Relaxed point defects in TiNiAl2 (P4/mmm)

Each is one defect in a periodic cell, named by the atoms that it adds and removes. Nearby atoms may have rearranged, and its site needn't be the most stable one. Unless it was free, the lattice is the bulk crystal's, which may come from another functional.

One Ti vacancy (Al32Ni16Ti15), relaxed in r2SCAN+rVV10:
63
Lattice="-5.6715 -5.6715 6.8407 -5.6715 5.6715 6.8407 -22.6859 0 13.6814" pbc="T T T"
Ni -2.836 -2.836 3.42
Ni -5.671 0 3.42
Ni -2.816 0 3.385
Ni -2.836 2.836 3.42
Al -4.249 -1.413 4.863
Al -4.249 1.413 4.863
Ti -8.505 -2.838 6.841
Ti -5.671 -2.834 6.841
Ti -11.343 0 6.841
Ti -8.514 0 6.841
Ti -5.671 0 6.841
Ti -8.505 2.838 6.841
Ti -5.671 2.834 6.841
Al -9.93 -4.249 8.818
Al -12.765 -1.422 8.821
Al -9.921 -1.422 8.821
Al -12.765 1.422 8.821
Al -9.921 1.422 8.821
Al -9.93 4.249 8.818
Ni -11.343 0 10.24
Ni -14.179 -2.836 10.261
Ni -11.343 -2.816 10.296
Ni -17.014 0 10.261
Ni -14.159 0 10.296
Ni -14.179 2.836 10.261
Ni -11.343 2.816 10.296
Al -12.765 -4.258 11.704
Al -15.601 -1.423 11.704
Al -12.755 -1.412 11.736
Al -9.931 -1.412 11.736
Al -15.601 1.423 11.704
Al -12.755 1.412 11.736
Al -9.931 1.412 11.736
Al -12.765 4.258 11.704
Ti -19.852 -2.834 13.681
Ti -17.014 -2.842 13.681
Ti -19.849 0 13.681
Ti -17.014 0 13.681
Ti -14.18 0 13.681
Ti -19.852 2.834 13.681
Ti -17.014 2.842 13.681
Al -24.098 -1.412 15.627
Al -21.274 -1.412 15.627
Al -24.098 1.412 15.627
Al -21.274 1.412 15.627
Al -21.263 -4.258 15.659
Al -18.427 -1.423 15.659
Al -18.427 1.423 15.659
Al -21.263 4.258 15.659
Ni -22.686 -2.816 17.066
Ni -22.686 0 17.123
Ni -19.87 0 17.066
Ni -22.686 2.816 17.066
Al -24.099 -4.249 18.545
Al -24.107 -1.422 18.542
Al -21.264 -1.422 18.542
Al -24.107 1.422 18.542
Al -21.264 1.422 18.542
Al -24.099 4.249 18.545
Ti -25.515 0 20.522
Al -29.78 -1.413 22.499
Al -29.78 1.413 22.499
Ni -31.213 0 23.978

One Ni vacancy (Al32Ni15Ti16), relaxed in r2SCAN+rVV10:
63
Lattice="-5.6715 -5.6715 6.8407 -5.6715 5.6715 6.8407 -22.6859 0 13.6814" pbc="T T T"
Ni -5.671 0 3.42
Ni -2.882 0 3.42
Al -4.262 -1.427 4.873
Al -4.262 1.427 4.873
Ti -8.507 -2.836 6.841
Ti -8.528 0 6.815
Ti -5.671 0 6.841
Ti -8.507 2.836 6.841
Ti -11.343 0 6.876
Al -9.933 -4.245 8.808
Al -12.764 -1.421 8.815
Al -9.922 -1.421 8.815
Al -12.764 1.421 8.815
Al -9.922 1.421 8.815
Al -9.933 4.245 8.808
Ni -11.343 -2.828 10.261
Ni -17.014 0 10.261
Ni -14.171 0 10.261
Ni -11.343 0 10.261
Ni -8.514 0 10.261
Ni -11.343 2.828 10.261
Al -12.753 -4.245 11.714
Al -15.588 -1.41 11.714
Al -12.764 -1.421 11.708
Al -9.922 -1.421 11.708
Al -15.588 1.41 11.714
Al -12.764 1.421 11.708
Al -9.922 1.421 11.708
Al -12.753 4.245 11.714
Ti -11.343 0 13.646
Ti -17.014 -2.856 13.655
Ti -19.85 -2.836 13.681
Ti -19.871 0 13.707
Ti -17.014 0 13.681
Ti -14.158 0 13.707
Ti -19.85 2.836 13.681
Ti -17.014 2.856 13.655
Al -21.259 -4.262 15.649
Al -18.424 -1.427 15.649
Al -18.424 1.427 15.649
Al -21.259 4.262 15.649
Al -24.08 -1.394 15.695
Al -21.292 -1.394 15.695
Al -24.08 1.394 15.695
Al -21.292 1.394 15.695
Ni -22.686 -2.882 17.102
Ni -25.514 -2.828 17.102
Ni -19.857 -2.828 17.102
Ni -19.804 0 17.102
Ni -25.514 2.828 17.102
Ni -19.857 2.828 17.102
Ni -22.686 2.882 17.102
Al -24.08 -1.394 18.509
Al -21.292 -1.394 18.509
Al -24.08 1.394 18.509
Al -21.292 1.394 18.509
Al -24.113 -4.262 18.554
Al -24.113 4.262 18.554
Ti -28.357 -2.856 20.548
Ti -25.501 0 20.496
Ti -28.357 2.856 20.548
Al -29.784 -1.41 22.49
Al -29.784 1.41 22.49

One Al vacancy (Al31Ni16Ti16, net moment 2.3 μB), relaxed in r2SCAN+rVV10:
63
Lattice="-5.6715 -5.6715 6.8407 -5.6715 5.6715 6.8407 -22.6859 0 13.6814" pbc="T T T"
Ni -2.818 0.026 3.388
Al -4.248 -1.406 4.846
Al -4.257 1.408 4.871
Ti -5.66 -2.847 6.796
Ti -8.515 0.007 6.812
Ti -8.478 -2.84 6.877
Al -9.933 -4.255 8.805
Al -12.754 -1.412 8.805
Al -9.934 -1.406 8.794
Al -12.765 1.413 8.806
Al -9.922 1.415 8.8
Al -9.92 4.258 8.806
Ni -8.548 -2.839 10.243
Ni -14.204 -0.017 10.229
Ni -11.341 0.006 10.25
Ni -11.343 2.836 10.248
Ni -8.513 2.833 10.25
Ni -14.106 -2.814 10.293
Ni -11.339 -2.835 10.256
Ni -8.499 -0.008 10.25
Al -12.747 -4.264 11.709
Al -15.617 -1.419 11.679
Al -12.752 -1.398 11.708
Al -9.928 -1.41 11.7
Al -15.587 1.422 11.712
Al -12.773 1.412 11.687
Al -9.922 1.415 11.681
Al -12.767 4.26 11.692
Ti -14.204 -2.834 13.636
Ti -17.017 -2.833 13.714
Ti -22.672 0.037 13.707
Ti -19.874 0.024 13.701
Ti -17.023 -0.013 13.666
Ti -14.168 0.013 13.7
Ti -19.887 2.822 13.707
Ti -17.019 2.833 13.684
Ni -21.279 1.429 15.488
Al -21.267 -4.246 15.646
Al -24.109 -1.425 15.646
Al -21.269 -1.366 15.667
Al -18.442 -1.409 15.659
Al -18.484 1.419 15.667
Al -23.949 1.476 15.728
Al -21.326 4.099 15.728
Ni -22.683 -5.631 17.084
Ni -22.687 -2.84 17.096
Ni -19.851 -2.839 17.084
Ni -22.708 -0.072 17.134
Ni -19.861 0.01 17.112
Ni -17.011 0.001 17.084
Al -21.328 1.478 18.386
Al -24.112 -4.25 18.541
Al -24.124 -1.427 18.549
Al -21.257 -1.432 18.55
Al -24.102 1.438 18.52
Al -24.081 4.231 18.502
Ti -25.535 -0.011 20.54
Ti -22.688 0.025 20.477
Ti -28.354 2.84 20.525
Ti -25.508 2.845 20.507
Ti -28.354 -0.029 20.558
Al -29.766 -1.427 22.521
Al -29.787 1.427 22.476
